Relaxed structures from a DFT study of these cases:
- the reaction O-H* + Hf(NEtMe)4 → O-Hf(NEtMe)3* + HNEtMe (Hf(NEtMe)4 = tetrakis(ethylmethylamido)hafnium) on methylated amorphous SiO2 (a model of SiOCH), with 2.8 Si-CH3 and 1.4 OH per nm²
- tetrakis(ethylmethylamido)hafnium adsorbed on methylated amorphous SiO2 (a model of SiOCH), with 2.8 Si-CH3 and 1.4 OH per nm²

They can include metastable forms and reference structures, such as a clean host or a free molecule. Learned potentials proposed many of the starting structures, and made any amorphous part.

A slab (C4H20O56Si29), relaxed in r2SCAN+rVV10 with the first 34 atoms held:
109
Lattice="12.0481 0 0 -0.1842 12.0409 0 0 0 35" pbc="T T F"
H 6.495 8.504 6
H 1.397 2.37 6.221
H 5.891 4.253 6.189
H 11.44 11.547 6.236
O 0.269 11.59 6.618
O 0.771 2.226 6.933
O 8.161 3.645 7.092
H 10.634 4.226 7.212
Si 6.606 3.958 7.436
Si 6.571 8.685 7.449
Si 0.771 0.764 7.654
O 7.192 10.182 7.744
H 2.94 4.14 7.884
Si 9.444 3.98 8.027
O 5.941 2.668 8.148
O 7.549 7.546 8.092
O 5.076 8.57 8.086
O 2.237 0.405 8.21
O 6.488 5.182 8.481
O 9.145 0.083 8.704
O 11.695 0.874 8.784
O 9.067 5.368 8.81
O 3.884 10.753 8.875
O 9.703 2.679 8.951
Si 7.654 6.183 8.968
Si 7.948 10.878 9
Si 3.326 0.06 9.346
Si 10.2 1.178 9.301
Si 4.285 9.267 9.312
O 8.806 9.659 9.647
O 2.968 8.441 9.835
O 6.863 11.426 10.101
O 5.329 9.28 10.562
O 2.308 11.819 10.685
Si 3.014 4.297 9.332
O 3.008 5.892 9.471
O 4.473 1.164 9.663
Si 5.367 2.515 9.67
O 4.383 3.745 9.99
O 1.801 3.596 10.151
O 7.306 6.465 10.516
Si 2.849 7.024 10.582
O 6.538 2.628 10.81
O 10.325 1.085 10.903
Si 9.202 9.481 11.211
O 1.408 6.794 11.294
O 11.728 3.255 11.549
O 10.682 10.028 11.472
O 4.136 7.032 11.582
Si 1.299 3.315 11.668
O 9.019 7.969 11.72
Si 7.092 11.466 11.715
Si 10.469 2.326 11.933
O 9.043 3.151 11.877
Si 4.968 8.402 11.918
Si 7.578 2.412 12.039
Si 7.674 7.092 11.952
Si 2.008 0.295 12.132
O 7.931 0.846 12.064
O 8.181 10.355 12.097
O 1.969 1.928 12.216
O 0.318 11.831 12.334
O 6.409 7.968 12.517
O 1.689 4.574 12.643
O 5.864 11.262 12.743
Si 1.16 6.121 12.757
Si 11.44 10.598 12.776
O 3.972 9.249 12.866
O 7.999 5.964 13.034
O 0.283 9.348 13.273
O 2.737 11.62 13.264
O 10.765 1.799 13.419
O 11.701 6.126 13.361
O 7.07 2.76 13.539
H 9.209 3.892 13.738
O 1.936 7.169 13.746
O 10.42 11.227 13.89
Si 3.354 10.281 13.957
Si 1.137 8.476 14.344
Si 5.965 11.246 14.41
Si 10.313 0.684 14.503
O 9.17 4.28 14.622
Si 8.501 5.772 14.575
H 7.058 9.113 14.707
H 8.276 10.379 14.727
O 8.774 1.014 14.833
O 6.224 0.728 14.926
Si 7.376 1.867 14.91
Si 11.3 6.483 14.94
O 2.258 9.507 14.88
O 4.531 10.713 14.949
O 9.709 6.811 14.953
C 7.271 10.126 15.051
H 6.235 5.455 15.441
O 0.057 7.862 15.378
C 7.101 6.052 15.729
H 6.81 7.104 15.692
H 11.419 4.174 15.789
O 11.14 0.861 15.883
H 11.941 0.35 16.007
H 0.877 5.07 16.072
C 11.834 5.14 16.075
H 7.239 10.132 16.143
C 7.237 2.772 16.497
H 6.325 3.367 16.541
H 8.093 3.408 16.698
H 7.361 5.817 16.761
H 11.524 5.361 17.099
H 7.173 2.015 17.283

A slab (C4H20O56Si29), relaxed in r2SCAN+rVV10 with the first 34 atoms held:
109
Lattice="12.0481 0 0 -0.1842 12.0409 0 0 0 35" pbc="T T F"
H 6.495 8.504 6
H 1.397 2.37 6.221
H 5.891 4.253 6.189
H 11.44 11.547 6.236
O 0.269 11.591 6.618
O 0.771 2.226 6.933
O 8.161 3.645 7.092
H 10.633 4.226 7.212
Si 6.606 3.958 7.436
Si 6.571 8.685 7.449
Si 0.771 0.764 7.654
O 7.192 10.182 7.743
H 2.94 4.14 7.884
Si 9.444 3.98 8.027
O 5.941 2.668 8.147
O 7.549 7.546 8.092
O 5.076 8.57 8.086
O 2.237 0.405 8.21
O 6.488 5.182 8.481
O 9.145 0.083 8.704
O 11.695 0.874 8.784
O 9.067 5.368 8.81
O 3.884 10.753 8.875
O 9.703 2.679 8.951
Si 7.654 6.183 8.968
Si 7.948 10.878 9.001
Si 3.326 0.06 9.346
Si 10.2 1.178 9.301
Si 4.285 9.267 9.312
O 8.806 9.659 9.647
O 2.968 8.441 9.835
O 6.863 11.426 10.101
O 5.329 9.28 10.562
O 2.308 11.819 10.685
Si 3.014 4.297 9.332
O 3.009 5.892 9.47
O 4.473 1.164 9.662
Si 5.367 2.515 9.67
O 4.383 3.745 9.99
O 1.801 3.596 10.151
O 7.306 6.465 10.516
Si 2.848 7.024 10.581
O 6.538 2.628 10.808
O 10.324 1.085 10.903
Si 9.202 9.482 11.212
O 1.407 6.794 11.293
O 11.729 3.254 11.549
O 10.68 10.032 11.477
O 4.136 7.032 11.582
Si 1.3 3.315 11.668
O 9.019 7.969 11.719
Si 7.092 11.467 11.715
Si 10.469 2.326 11.933
O 9.043 3.151 11.877
Si 4.968 8.401 11.918
Si 7.577 2.413 12.038
Si 7.674 7.092 11.952
Si 2.009 0.295 12.132
O 7.931 0.847 12.063
O 8.179 10.354 12.098
O 1.971 1.929 12.216
O 0.318 11.833 12.336
O 6.409 7.967 12.517
O 1.689 4.574 12.643
O 5.862 11.265 12.743
Si 1.159 6.121 12.756
Si 11.439 10.602 12.781
O 3.973 9.248 12.866
O 8.002 5.964 13.034
O 0.281 9.351 13.278
O 2.736 11.619 13.264
O 10.765 1.801 13.419
O 11.7 6.124 13.361
O 7.065 2.761 13.537
H 9.213 3.892 13.737
O 1.935 7.17 13.744
O 10.422 11.233 13.896
Si 3.355 10.279 13.957
Si 1.136 8.476 14.345
Si 5.964 11.248 14.41
Si 10.309 0.691 14.506
O 9.168 4.278 14.622
Si 8.501 5.772 14.575
H 7.073 9.12 14.682
H 8.279 10.396 14.745
O 8.768 1.017 14.83
O 6.22 0.73 14.927
Si 7.37 1.869 14.909
Si 11.3 6.481 14.941
O 2.258 9.506 14.88
O 4.53 10.712 14.949
O 9.71 6.808 14.955
C 7.271 10.128 15.049
H 6.234 5.452 15.439
O 0.058 7.858 15.38
C 7.099 6.051 15.726
H 6.807 7.103 15.686
H 11.404 4.176 15.801
O 11.121 0.874 15.893
H 11.956 0.418 16.005
H 0.878 5.054 16.054
C 11.836 5.137 16.074
H 7.222 10.112 16.14
C 7.23 2.772 16.497
H 6.304 3.344 16.552
H 8.073 3.43 16.689
H 7.359 5.819 16.759
H 11.547 5.369 17.102
H 7.194 2.013 17.282

A slab (C13H43HfN3O56Si29), relaxed in r2SCAN+rVV10 with the first 34 atoms held:
145
Lattice="12.0481 0 0 -0.1842 12.0409 0 0 0 35" pbc="T T F"
H 6.495 8.504 6
H 1.397 2.37 6.221
H 5.891 4.253 6.189
H 11.44 11.547 6.236
O 0.269 11.591 6.618
O 0.771 2.226 6.933
O 8.161 3.645 7.092
H 10.633 4.226 7.212
Si 6.606 3.958 7.436
Si 6.571 8.685 7.449
Si 0.771 0.764 7.654
O 7.192 10.182 7.743
H 2.94 4.14 7.884
Si 9.444 3.98 8.027
O 5.941 2.668 8.147
O 7.549 7.546 8.092
O 5.076 8.57 8.086
O 2.237 0.405 8.21
O 6.488 5.182 8.481
O 9.145 0.083 8.704
O 11.695 0.874 8.784
O 9.067 5.368 8.81
O 3.884 10.753 8.875
O 9.703 2.679 8.951
Si 7.654 6.183 8.968
Si 7.948 10.878 9.001
Si 3.326 0.06 9.346
Si 10.2 1.178 9.301
Si 4.285 9.267 9.312
O 8.806 9.659 9.647
O 2.968 8.441 9.835
O 6.863 11.426 10.101
O 5.329 9.28 10.562
O 2.308 11.819 10.685
Si 3.019 4.298 9.33
O 3.021 5.893 9.462
O 4.473 1.162 9.661
Si 5.368 2.512 9.668
O 4.386 3.743 9.991
O 1.803 3.605 10.15
O 7.312 6.457 10.52
Si 2.85 7.021 10.574
O 6.541 2.614 10.803
O 10.325 1.089 10.905
Si 9.2 9.482 11.213
O 1.402 6.788 11.273
O 11.725 3.263 11.536
O 10.671 10.046 11.482
O 4.133 7.029 11.58
Si 1.296 3.319 11.664
O 9.024 7.967 11.719
Si 7.091 11.465 11.713
Si 10.466 2.337 11.93
O 9.038 3.156 11.863
Si 4.97 8.396 11.914
Si 7.582 2.408 12.032
Si 7.681 7.089 11.955
Si 2.002 0.298 12.131
O 7.935 0.84 12.079
O 8.163 10.34 12.097
O 1.965 1.933 12.209
O 0.315 11.836 12.348
O 6.409 7.957 12.515
O 1.681 4.58 12.642
Si 1.151 6.127 12.74
O 5.852 11.261 12.731
Si 11.404 10.63 12.798
O 3.976 9.246 12.86
O 8.014 5.972 13.05
O 11.692 6.135 13.348
O 0.222 9.368 13.32
O 2.745 11.626 13.254
O 10.755 1.843 13.426
O 7.066 2.765 13.526
O 1.92 7.189 13.718
H 9.211 3.876 13.819
Si 3.355 10.283 13.941
O 10.357 11.277 13.869
Si 1.121 8.487 14.339
Si 5.966 11.238 14.394
Si 10.338 0.735 14.536
Si 8.497 5.793 14.597
H 7.122 9.122 14.649
O 9.126 4.285 14.69
H 8.286 10.436 14.76
O 6.241 0.714 14.912
O 8.795 1.096 14.907
Si 7.358 1.886 14.907
Si 11.313 6.472 14.935
O 2.254 9.511 14.857
O 4.532 10.708 14.941
O 9.725 6.809 14.974
C 7.28 10.13 15.034
O 0.079 7.839 15.397
H 6.217 5.557 15.47
H 11.459 4.141 15.732
C 7.104 6.128 15.747
H 6.85 7.189 15.701
O 11.278 0.841 15.821
H 0.908 5.05 16.026
C 11.864 5.106 16.037
H 7.204 10.101 16.124
H 6.045 3.322 16.346
C 7.017 2.834 16.442
H 2.205 11.674 16.633
H 7.764 3.578 16.69
H 7.36 5.897 16.782
H 11.025 9.937 16.822
H 9.36 9.432 16.976
H 11.561 5.299 17.068
H 6.938 2.118 17.263
H 3.624 9.816 17.289
H 9.363 2.088 17.539
H 1.955 9.336 17.612
C 10.224 9.785 17.561
C 2.308 11.472 17.704
Hf 11.472 0.45 17.759
C 2.75 10.025 17.904
H 9.914 3.693 17.989
H 10.922 7.781 17.975
H 3.287 0.1 18.071
N 9.915 11.064 18.192
N 1.048 11.802 18.347
C 9.767 2.675 18.373
C 10.669 8.69 18.525
H 7.852 10.691 18.456
N 10.987 2.064 18.868
H 3.013 9.826 18.944
H 0.761 4.121 19.003
C 8.729 11.052 19.015
H 8.984 2.711 19.146
H 11.552 9.01 19.082
H 9.882 8.443 19.24
H 8.691 0.021 19.365
H 11.257 4.805 19.505
C 0.011 4.124 19.796
C 1.036 11.565 19.782
H 8.829 10.415 19.905
C 11.541 2.71 20.042
H 1.189 10.512 20.045
H 0.065 11.85 20.211
H 1.988 0.119 20.3
H 0.317 2.096 20.414
H 0.467 4.524 20.703
H 10.781 2.738 20.839

A slab (C13H43HfN3O56Si29), relaxed in r2SCAN+rVV10 with the first 34 atoms held:
145
Lattice="12.0481 0 0 -0.1842 12.0409 0 0 0 35" pbc="T T F"
H 6.495 8.504 6
H 1.397 2.37 6.221
H 5.891 4.253 6.189
H 11.44 11.547 6.236
O 0.269 11.59 6.618
O 0.771 2.226 6.933
O 8.161 3.645 7.092
H 10.634 4.226 7.212
Si 6.606 3.958 7.436
Si 6.571 8.685 7.449
Si 0.771 0.764 7.654
O 7.192 10.182 7.744
H 2.94 4.14 7.884
Si 9.444 3.98 8.027
O 5.941 2.668 8.148
O 7.549 7.546 8.092
O 5.076 8.57 8.086
O 2.237 0.405 8.21
O 6.488 5.182 8.481
O 9.145 0.083 8.704
O 11.695 0.874 8.784
O 9.067 5.368 8.81
O 3.884 10.753 8.875
O 9.703 2.679 8.951
Si 7.654 6.183 8.968
Si 7.948 10.878 9.001
Si 3.326 0.06 9.347
Si 10.2 1.178 9.301
Si 4.285 9.267 9.312
O 8.806 9.659 9.647
O 2.968 8.441 9.835
O 6.863 11.426 10.101
O 5.329 9.28 10.562
O 2.308 11.819 10.685
Si 3.016 4.297 9.33
O 3.022 5.892 9.461
O 4.474 1.162 9.662
Si 5.367 2.513 9.67
O 4.383 3.743 9.991
O 1.801 3.602 10.15
O 7.308 6.463 10.518
Si 2.853 7.021 10.573
O 6.535 2.625 10.809
O 10.321 1.086 10.904
Si 9.202 9.482 11.213
O 1.406 6.786 11.271
O 11.724 3.255 11.537
O 10.679 10.032 11.479
O 4.136 7.029 11.58
Si 1.295 3.314 11.664
O 9.02 7.968 11.721
Si 7.092 11.466 11.715
Si 10.463 2.33 11.931
O 9.037 3.156 11.868
Si 4.969 8.399 11.916
Si 7.577 2.412 12.037
Si 7.675 7.091 11.953
Si 2.002 0.295 12.132
O 7.93 0.845 12.066
O 8.172 10.347 12.096
O 1.969 1.93 12.213
O 0.312 11.837 12.333
O 6.408 7.963 12.518
O 1.677 4.575 12.642
Si 1.151 6.123 12.734
O 5.861 11.263 12.744
Si 11.422 10.618 12.789
O 3.974 9.246 12.864
O 8.001 5.966 13.041
O 11.685 6.139 13.325
O 0.262 9.365 13.295
O 2.735 11.617 13.261
O 10.752 1.826 13.42
O 7.067 2.758 13.538
O 1.923 7.172 13.724
H 9.211 3.875 13.768
O 10.384 11.25 13.875
Si 3.351 10.277 13.951
Si 1.13 8.478 14.336
Si 5.962 11.246 14.408
Si 10.331 0.71 14.523
O 9.152 4.275 14.645
Si 8.497 5.772 14.581
H 7.063 9.116 14.73
H 8.276 10.391 14.724
O 8.771 1.017 14.846
O 6.215 0.727 14.93
Si 7.373 1.862 14.907
Si 11.303 6.469 14.911
O 2.262 9.493 14.876
O 4.528 10.707 14.947
O 9.714 6.8 14.964
C 7.273 10.136 15.057
H 6.22 5.5 15.444
O 0.064 7.838 15.373
H 11.45 4.138 15.697
C 7.103 6.068 15.74
H 6.842 7.129 15.725
O 11.228 0.861 15.824
H 0.909 5.038 15.972
C 11.865 5.099 16
H 3.19 0.645 16.067
H 7.245 10.16 16.15
H 1.925 1.818 16.446
C 7.194 2.777 16.488
H 6.275 3.364 16.502
H 8.037 3.428 16.704
H 7.36 5.806 16.767
C 2.606 1.076 16.89
H 11.394 9.931 16.871
H 11.581 5.287 17.037
H 3.026 10.547 17.238
H 7.114 2.028 17.28
H 9.713 9.616 17.263
H 3.296 1.635 17.536
N 1.852 0.06 17.614
Hf 11.932 0.493 17.648
C 10.699 9.807 17.717
H 11.207 7.714 17.858
H 9.701 2.117 18.135
C 2.475 10.987 18.08
H 10.358 3.725 18.403
H 1.46 4.151 18.445
C 11.128 8.58 18.515
H 1.796 10.214 18.453
N 10.676 11.045 18.487
H 4.384 0.04 18.83
N 11.68 2.102 18.843
C 10.358 2.699 18.794
H 0.052 8.743 18.986
H 8.727 10.745 19.245
C 3.458 11.362 19.184
H 10.405 8.345 19.299
C 0.968 4.144 19.419
H 0.119 4.829 19.376
H 3.997 10.478 19.532
C 9.733 11.039 19.584
C 0.537 2.728 19.79
H 9.885 2.717 19.787
H 1.426 2.095 19.871
H 2.933 11.803 20.035
H 9.666 12.037 20.02
H 1.666 4.535 20.161
H 10.021 10.349 20.387
H 0.069 2.744 20.787

A slab (C16H52HfN4O56Si29), relaxed in r2SCAN+rVV10 with the first 34 atoms held:
158
Lattice="12.0481 0 0 -0.1842 12.0409 0 0 0 35" pbc="T T F"
H 6.495 8.504 6
H 1.397 2.37 6.221
H 5.891 4.253 6.189
H 11.44 11.547 6.236
O 0.269 11.591 6.618
O 0.771 2.226 6.933
O 8.161 3.645 7.092
H 10.633 4.226 7.212
Si 6.606 3.958 7.436
Si 6.571 8.685 7.449
Si 0.771 0.764 7.654
O 7.192 10.182 7.743
H 2.94 4.14 7.884
Si 9.444 3.98 8.027
O 5.941 2.668 8.147
O 7.549 7.546 8.092
O 5.076 8.57 8.086
O 2.237 0.405 8.21
O 6.488 5.182 8.481
O 9.145 0.083 8.704
O 11.695 0.874 8.784
O 9.067 5.368 8.81
O 3.884 10.753 8.875
O 9.703 2.679 8.951
Si 7.654 6.183 8.968
Si 7.948 10.878 9.001
Si 3.326 0.06 9.346
Si 10.2 1.178 9.301
Si 4.285 9.267 9.312
O 8.806 9.659 9.647
O 2.968 8.441 9.835
O 6.863 11.426 10.101
O 5.329 9.28 10.562
O 2.308 11.819 10.685
Si 3.021 4.301 9.33
O 3.03 5.896 9.462
O 4.474 1.162 9.661
Si 5.37 2.511 9.672
O 4.385 3.741 9.992
O 1.8 3.619 10.152
O 7.31 6.459 10.519
Si 2.853 7.022 10.575
O 6.534 2.614 10.818
O 10.323 1.085 10.904
Si 9.2 9.482 11.213
O 1.405 6.786 11.272
O 11.721 3.258 11.535
O 10.672 10.046 11.474
O 4.132 7.033 11.586
Si 1.29 3.324 11.662
O 9.025 7.966 11.719
Si 7.09 11.464 11.715
Si 10.462 2.329 11.933
O 9.037 3.154 11.863
Si 4.972 8.4 11.917
Si 7.583 2.405 12.044
Si 7.681 7.088 11.953
Si 2 0.302 12.126
O 7.937 0.838 12.078
O 8.159 10.336 12.096
O 1.971 1.939 12.201
O 0.311 11.848 12.341
O 6.41 7.957 12.515
O 1.665 4.581 12.651
Si 1.143 6.133 12.739
O 5.852 11.27 12.737
Si 11.41 10.63 12.787
O 3.983 9.25 12.868
O 8.01 5.965 13.044
O 2.743 11.63 13.25
O 11.678 6.155 13.334
O 0.251 9.372 13.283
O 10.753 1.831 13.424
O 7.089 2.753 13.55
O 1.915 7.185 13.726
H 9.217 3.87 13.804
Si 3.355 10.29 13.943
O 10.366 11.259 13.865
Si 1.122 8.498 14.33
Si 5.965 11.239 14.402
Si 10.368 0.715 14.548
Si 8.494 5.781 14.59
H 7.089 9.106 14.625
O 9.16 4.289 14.673
H 8.271 10.403 14.75
H 1.187 1.933 14.818
O 6.256 0.712 14.932
O 8.819 1.062 14.915
Si 7.395 1.866 14.927
Si 11.296 6.504 14.917
O 2.254 9.517 14.858
O 4.521 10.73 14.947
O 9.706 6.816 14.972
C 7.262 10.106 15.026
H 2.542 3.04 15.096
H 2.746 1.304 15.378
O 0.058 7.869 15.376
C 2.043 2.135 15.457
H 6.23 5.468 15.467
H 11.422 4.191 15.739
C 7.09 6.083 15.734
H 6.79 7.13 15.664
O 11.35 0.843 15.783
H 0.924 5.061 15.884
C 11.887 5.141 16.005
H 7.193 10.06 16.116
C 7.111 2.798 16.483
H 6.124 3.265 16.46
H 3.745 4.036 16.644
H 7.857 3.556 16.696
N 1.577 2.244 16.847
H 7.353 5.884 16.774
H 9.53 9.908 16.782
H 11.263 10.144 16.839
H 0.942 3.039 16.895
H 2.49 11.472 16.903
H 11.687 5.358 17.057
H 7.109 2.069 17.298
H 3.429 9.302 17.433
H 9.682 2.315 17.463
C 10.367 10.08 17.478
H 3.424 1.729 17.645
C 3.318 3.889 17.638
H 1.669 9.158 17.568
Hf 11.862 0.651 17.729
C 2.68 2.515 17.789
H 2.588 4.684 17.811
H 10.69 7.963 17.779
C 2.436 11.151 17.949
C 2.556 9.628 18
H 10.128 3.886 18.12
H 8.082 11.301 18.228
N 10.199 11.343 18.181
C 10.016 2.823 18.374
H 4.123 4.016 18.365
C 10.525 8.859 18.382
H 3.32 11.584 18.451
N 1.218 11.677 18.528
H 2.288 2.393 18.803
N 11.237 2.213 18.867
C 8.952 11.445 18.894
H 9.633 8.695 18.988
H 2.667 9.271 19.026
H 9.196 2.744 19.106
H 11.376 8.989 19.052
H 9.045 0.392 19.349
H 0.848 4.348 19.41
H 8.855 10.708 19.705
H 11.263 4.847 19.867
C 1.063 11.363 19.935
C 0.045 4.19 20.133
H 1.007 10.285 20.138
C 11.668 2.723 20.154
H 0.134 11.795 20.324
H 0.461 2.115 20.502
H 1.893 11.772 20.534
H 10.862 2.597 20.896
H 0.405 4.499 21.116
